Relaxed structures: Mo0.25W0.75S2 on MoSe2

In the stack, the two sheets are strained by up to about 3% to share a cell.

The stack (Mo32S56Se50W21), relaxed in r2SCAN+rVV10:
159
Lattice="16.6685 0 0 -8.3342 14.4353 0 0 0 23.9184" pbc="T T F"
Se 0 1.925 7.008
Se 3.334 1.925 7.008
Se 6.667 1.925 7.008
Se 10.001 1.925 7.008
Se 13.335 1.925 7.008
Se -1.667 4.812 7.008
Se 1.667 4.812 7.008
Se 5.001 4.812 7.008
Se 8.334 4.812 7.009
Se 11.668 4.812 7.008
Se -3.334 7.699 7.008
Se 0 7.699 7.008
Se 3.334 7.699 7.008
Se 6.667 7.699 7.008
Se 10.001 7.699 7.008
Se -5.001 10.586 7.008
Se -1.667 10.586 7.008
Se 1.667 10.586 7.008
Se 5.001 10.586 7.008
Se 8.334 10.586 7.008
Se -6.667 13.473 7.008
Se -3.334 13.473 7.008
Se 0 13.473 7.008
Se 3.334 13.473 7.008
Se 6.668 13.473 7.008
Mo 0 0 8.66
Mo 3.333 0 8.659
Mo 6.667 0 8.658
Mo 10.002 0.001 8.658
Mo 13.335 -0.001 8.658
Mo -1.666 2.887 8.658
Mo 1.667 2.888 8.659
Mo 5 2.887 8.658
Mo 8.334 2.887 8.66
Mo 11.668 2.887 8.659
Mo -3.335 5.774 8.658
Mo 0 5.775 8.659
Mo 3.334 5.774 8.658
Mo 6.668 5.773 8.659
Mo 10.001 5.774 8.66
Mo -5.001 8.661 8.658
Mo -1.667 8.661 8.659
Mo 1.667 8.661 8.66
Mo 5 8.661 8.658
Mo 8.335 8.662 8.658
Mo -6.667 11.549 8.659
Mo -3.333 11.547 8.658
Mo 0.001 11.548 8.659
Mo 3.333 11.548 8.659
Mo 6.667 11.549 8.659
Se 0.003 1.927 10.311
Se 3.332 1.925 10.313
Se 6.664 1.926 10.31
Se 10.001 1.924 10.313
Se 13.337 1.921 10.31
Se -1.668 4.813 10.306
Se 1.668 4.814 10.313
Se 5.001 4.81 10.313
Se 8.335 4.812 10.314
Se 11.667 4.809 10.311
Se -3.337 7.699 10.313
Se -0.002 7.7 10.313
Se 3.334 7.695 10.312
Se 6.67 7.699 10.307
Se 10.003 7.701 10.313
Se -4.999 10.584 10.313
Se -1.664 10.585 10.311
Se 1.668 10.586 10.313
Se 4.997 10.585 10.309
Se 8.333 10.589 10.31
Se -6.667 13.472 10.313
Se -3.334 13.47 10.307
Se 0.002 13.476 10.308
Se 3.334 13.473 10.314
Se 6.666 13.473 10.313
S 2.098 0.516 13.785
S 10.43 0.511 13.785
S -0.884 1.544 13.788
S 7.457 1.542 13.791
S 4.478 2.576 13.785
S 12.81 2.578 13.789
S 1.501 3.605 13.788
S 9.834 3.609 13.784
S -1.476 4.635 13.793
S 6.857 4.638 13.785
S 3.879 5.671 13.784
S 12.218 5.672 13.788
S 0.908 6.698 13.786
S 9.237 6.697 13.786
S -2.072 7.734 13.786
S 6.26 7.732 13.794
S -5.045 8.762 13.784
S 3.287 8.763 13.788
S 0.309 9.793 13.787
S 8.645 9.791 13.789
S -2.671 10.825 13.787
S 5.672 10.827 13.79
S -5.644 11.856 13.787
S 2.691 11.858 13.785
S -0.285 12.884 13.79
S 8.049 12.885 13.784
S -3.262 13.921 13.792
S 5.071 13.918 13.786
Mo 0.31 0.17 15.356
W 8.648 0.165 15.358
W 5.663 1.201 15.357
W 14.003 1.207 15.357
W 2.696 2.228 15.356
Mo 11.024 2.232 15.357
W -0.291 3.261 15.358
W 8.051 3.269 15.356
Mo 5.072 4.295 15.356
W 13.41 4.291 15.358
W 2.098 5.33 15.356
W 10.425 5.324 15.356
Mo -0.88 6.357 15.357
W 7.457 6.352 15.357
W -3.855 7.394 15.357
W 4.47 7.387 15.357
W 1.504 8.414 15.356
Mo 9.835 8.417 15.357
W -1.482 9.449 15.356
W 6.86 9.455 15.359
W -4.449 10.477 15.357
Mo 3.882 10.482 15.357
W 0.908 11.517 15.356
W 9.234 11.511 15.356
Mo -2.072 12.543 15.358
W 6.268 12.54 15.356
W -5.047 13.58 15.357
W 3.281 13.573 15.356
S 2.097 0.514 16.926
S 10.43 0.513 16.926
S -0.882 1.546 16.927
S 7.453 1.545 16.925
S 4.477 2.575 16.926
S 12.813 2.576 16.927
S 1.501 3.607 16.925
S 9.834 3.608 16.927
S -1.476 4.637 16.928
S 6.86 4.639 16.927
S 3.88 5.671 16.927
S 12.216 5.669 16.925
S 0.907 6.7 16.926
S 9.239 6.698 16.927
S -2.072 7.733 16.927
S 6.263 7.731 16.926
S -5.046 8.763 16.927
S 3.286 8.761 16.927
S 0.31 9.793 16.924
S 8.643 9.795 16.927
S -2.667 10.823 16.927
S 5.67 10.825 16.927
S -5.643 11.856 16.924
S 2.69 11.857 16.926
S -0.284 12.887 16.927
S 8.049 12.885 16.926
S -3.263 13.919 16.927
S 5.073 13.918 16.924
